Relaxed crystal structures

K2ZnSn2Se6 (P4/ncc), relaxed in r2SCAN+rVV10:
{"group": "P4/ncc", "origin": 2, "cell": {"a": 8.145, "c": 19.583}, "sites": [["K", "4c", 0.25, 0.25, 0.0243], ["K", "4c", 0.25, 0.25, 0.3241], ["Zn", "4b", 0.75, 0.25, 0], ["Sn", "8e", 0.75, 0.25, 0.1613], ["Se", "8f", 0.0839, 0.9161, 0.25], ["Se", "16g", 0.07, 0.5924, 0.0806]]}

Ga4SnTeSe3 (Pnma), relaxed in r2SCAN+rVV10:
{"group": "Pnma", "cell": {"a": 11.962, "b": 7.535, "c": 10.546}, "sites": [["Ga", "4c", 0.0411, 0.25, 0.2031], ["Ga", "4c", 0.4284, 0.25, 0.6886], ["Ga", "8d", 0.2317, 0.5269, 0.9105], ["Sn", "4c", 0.105, 0.25, 0.9627], ["Te", "4c", 0.2228, 0.25, 0.6017], ["Se", "4c", 0.337, 0.25, 0.2567], ["Se", "8d", 0.0725, 0.5069, 0.3434]]}

Ga4SnTeSe3 (Pnma), relaxed in r2SCAN+rVV10:
{"group": "Pnma", "cell": {"a": 12.679, "b": 7.534, "c": 9.949}, "sites": [["Ga", "4c", 0.049, 0.25, 0.2155], ["Ga", "4c", 0.4236, 0.25, 0.6906], ["Ga", "8d", 0.2176, 0.5262, 0.9007], ["Sn", "4c", 0.0977, 0.25, 0.9569], ["Se", "4c", 0.2519, 0.25, 0.5812], ["Te", "4c", 0.3466, 0.25, 0.21], ["Se", "8d", 0.093, 0.5092, 0.3553]]}

Ga4SnTeSe3 (Pa-3), relaxed in r2SCAN+rVV10:
{"group": "Pa-3", "cell": {"a": 12.419}, "sites": [["Sn", "8c", 0.0965, 0.0965, 0.0965], ["Ga", "8c", 0.2208, 0.2208, 0.2208], ["Ga", "24d", 0.2148, 0.0391, 0.9268], ["Te", "8c", 0.42, 0.42, 0.42], ["Se", "24d", 0.2541, 0.8426, 0.9113]]}
